Relaxed surfaces of Cu3O2F2 (P21/c)

Miller indices refer to the conventional cell with roughly a = 5.6 Å, b = 6.1 Å, c = 5.3 Å, beta = 116.0°. A slab's termination, or an adsorbate's site, needn't be the most stable one. Unless it was free, the lattice is the bulk crystal's, which may come from another functional.

A (110) slab with O added as an adsorbate (24 Cu, 16 F and 17 O atoms), relaxed in r2SCAN with the first 35 atoms held:
57
Lattice="5.2912 0 0 0.3975 15.6677 0 0 0 22.6738" pbc="T T F"
F 0.884 0.969 6.456
F 3.821 1.513 6.677
F 4.127 13.796 6.721
Cu 5.229 15.374 6.794
F 1.641 9.469 7.069
Cu 0.09 2.671 7.197
Cu 2.977 10.673 7.53
O 4.746 10.937 7.512
O 1.821 3.151 7.561
Cu 5.536 12.571 7.768
Cu 2.671 4.68 8.025
O 0.906 14.343 8.031
Cu 2.475 1.502 8.082
O 3.27 6.417 8.052
O 4.534 4.07 8.185
Cu 5.393 9.298 8.167
O 2.018 12.061 8.403
Cu 2.731 13.857 8.449
Cu 5.053 5.965 8.481
O 3.553 15.537 8.843
O 0.614 7.602 8.905
F 3.815 9.11 9.346
F 0.997 1.265 9.454
Cu 2.462 7.248 9.502
F 1.227 5.013 9.646
Cu 5.303 15.001 9.598
F 4.061 12.93 9.773
Cu 5.15 3.652 9.954
Cu 2.584 11.72 10.213
F 3.672 2.443 10.395
F 1.217 10.357 10.519
Cu 2.43 0.372 10.568
Cu 5.272 8.123 10.664
F 1.446 14.111 10.712
F 3.918 6.258 10.82
O 1.8 7.713 11.277
O 4.599 15.52 11.32
Cu 5.031 1.517 11.719
O 0.453 3.293 11.754
Cu 2.609 9.324 11.908
Cu 2.32 6.026 11.993
O 3.304 11.263 11.962
O 4.451 8.969 12.112
O 1.555 0.926 12.187
Cu 5.297 14.026 12.285
Cu 2.181 2.762 12.434
Cu 4.959 10.696 12.523
O 2.983 4.411 12.644
Cu 4.751 4.652 12.65
Cu 1.927 11.97 12.983
F 0.799 5.847 13.115
O 1.324 10.275 13.132
F 2.422 13.793 13.144
O 5.469 12.38 13.15
Cu 3.149 15.639 13.288
F 3.599 1.756 13.403
F 4.69 14.827 13.947

A (110) slab with O added as an adsorbate (24 Cu, 16 F and 17 O atoms), relaxed in r2SCAN with the first 35 atoms held:
57
Lattice="5.2912 0 0 0.3975 15.6677 0 0 0 22.6738" pbc="T T F"
F 0.884 0.969 6.456
F 3.821 1.513 6.677
F 4.127 13.796 6.721
Cu 5.229 15.374 6.794
F 1.641 9.469 7.069
Cu 0.09 2.671 7.197
Cu 2.977 10.673 7.53
O 4.746 10.937 7.512
O 1.821 3.151 7.561
Cu 5.536 12.571 7.768
Cu 2.671 4.68 8.025
O 0.906 14.343 8.031
Cu 2.475 1.502 8.082
O 3.27 6.417 8.052
O 4.534 4.07 8.185
Cu 5.393 9.298 8.167
O 2.018 12.061 8.403
Cu 2.731 13.857 8.449
Cu 5.053 5.965 8.481
O 3.553 15.537 8.843
O 0.614 7.602 8.905
F 3.815 9.11 9.346
F 0.997 1.265 9.454
Cu 2.462 7.248 9.502
F 1.227 5.013 9.646
Cu 5.303 15.001 9.598
F 4.061 12.93 9.773
Cu 5.15 3.652 9.954
Cu 2.584 11.72 10.213
F 3.672 2.443 10.395
F 1.217 10.357 10.519
Cu 2.43 0.372 10.568
Cu 5.272 8.123 10.664
F 1.446 14.111 10.712
F 3.918 6.258 10.82
O 1.827 7.757 11.305
O 4.57 15.489 11.323
Cu 4.993 1.504 11.719
O 0.422 3.298 11.764
Cu 2.339 6.06 12.012
O 3.275 11.239 12.009
O 1.523 1.013 12.132
O 4.348 8.919 12.065
Cu 2.569 9.365 12.09
Cu 5.224 13.835 12.06
Cu 2.191 2.782 12.403
Cu 5.065 10.591 12.382
O 2.989 4.414 12.645
Cu 4.756 4.682 12.648
O 0.58 12.202 12.621
Cu 2.336 12.603 12.994
F 0.81 5.864 13.115
O 1.174 9.782 13.095
F 3.583 1.533 13.45
Cu 2.871 15.628 13.361
F 3.873 13.803 13.457
F 1.528 14.356 13.669

A (110) slab with O added as an adsorbate (24 Cu, 16 F and 17 O atoms), relaxed in r2SCAN with the first 35 atoms held:
57
Lattice="5.2912 0 0 0.3975 15.6677 0 0 0 22.6738" pbc="T T F"
F 0.884 0.969 6.456
F 3.821 1.513 6.677
F 4.127 13.796 6.721
Cu 5.229 15.374 6.794
F 1.641 9.469 7.069
Cu 0.09 2.671 7.197
Cu 2.977 10.673 7.53
O 4.746 10.937 7.512
O 1.821 3.151 7.561
Cu 5.536 12.571 7.768
Cu 2.671 4.68 8.025
O 0.906 14.343 8.031
Cu 2.475 1.502 8.082
O 3.27 6.417 8.052
O 4.534 4.07 8.185
Cu 5.393 9.298 8.167
O 2.018 12.061 8.403
Cu 2.731 13.857 8.449
Cu 5.053 5.965 8.481
O 3.553 15.537 8.843
O 0.614 7.602 8.905
F 3.815 9.11 9.346
F 0.997 1.265 9.454
Cu 2.462 7.248 9.502
F 1.227 5.013 9.646
Cu 5.303 15.001 9.598
F 4.061 12.93 9.773
Cu 5.15 3.652 9.954
Cu 2.584 11.72 10.213
F 3.672 2.443 10.395
F 1.217 10.357 10.519
Cu 2.43 0.372 10.568
Cu 5.272 8.123 10.664
F 1.446 14.111 10.712
F 3.918 6.258 10.82
O 1.778 7.727 11.233
O 4.589 15.529 11.32
Cu 5.015 1.536 11.712
O 0.432 3.327 11.765
Cu 2.426 9.412 11.812
Cu 2.35 6.082 12.029
O 3.199 11.246 11.993
O 1.546 1.034 12.139
Cu 5.311 13.941 12.113
Cu 5.072 10.803 12.25
O 4.868 8.958 12.33
Cu 2.204 2.813 12.399
O 0.681 12.304 12.629
O 2.999 4.441 12.674
Cu 4.767 4.706 12.662
O 3.659 8.58 12.927
Cu 2.428 12.719 12.983
F 0.811 5.904 13.131
Cu 2.534 0.037 13.398
F 3.618 1.608 13.455
F 3.973 13.889 13.51
F 1.627 14.423 13.748

A (110) slab (24 Cu, 16 F and 16 O atoms), relaxed in r2SCAN with the first 35 atoms held:
56
Lattice="5.2912 0 0 0.3975 15.6677 0 0 0 22.6738" pbc="T T F"
F 0.884 0.969 6.456
F 3.821 1.513 6.677
F 4.127 13.796 6.721
Cu 5.229 15.374 6.794
F 1.641 9.469 7.069
Cu 0.09 2.671 7.197
Cu 2.977 10.673 7.53
O 4.746 10.937 7.512
O 1.821 3.151 7.561
Cu 5.536 12.571 7.768
Cu 2.671 4.68 8.025
O 0.906 14.343 8.031
Cu 2.475 1.502 8.082
O 3.27 6.417 8.052
O 4.534 4.07 8.185
Cu 5.393 9.298 8.167
O 2.018 12.061 8.403
Cu 2.731 13.857 8.449
Cu 5.053 5.965 8.481
O 3.553 15.537 8.843
O 0.614 7.602 8.905
F 3.815 9.11 9.346
F 0.997 1.265 9.454
Cu 2.462 7.248 9.502
F 1.227 5.013 9.646
Cu 5.303 15.001 9.598
F 4.061 12.93 9.773
Cu 5.15 3.652 9.954
Cu 2.584 11.72 10.213
F 3.672 2.443 10.395
F 1.217 10.357 10.519
Cu 2.43 0.372 10.568
Cu 5.272 8.123 10.664
F 1.446 14.111 10.712
F 3.918 6.258 10.82
O 1.825 7.763 11.258
O 4.578 15.51 11.32
Cu 5.003 1.522 11.716
Cu 2.677 9.406 11.67
O 0.423 3.318 11.765
Cu 2.339 6.073 11.999
O 3.164 11.296 12.005
O 1.536 1.035 12.134
O 4.456 8.973 12.101
Cu 5.041 10.714 12.142
Cu 5.263 13.887 12.087
Cu 2.196 2.808 12.397
Cu 4.756 4.703 12.645
O 0.607 12.237 12.613
O 2.988 4.439 12.661
Cu 2.341 12.725 12.974
F 0.803 5.904 13.101
Cu 2.501 0.015 13.381
F 3.609 1.584 13.444
F 3.902 13.872 13.488
F 1.553 14.421 13.717
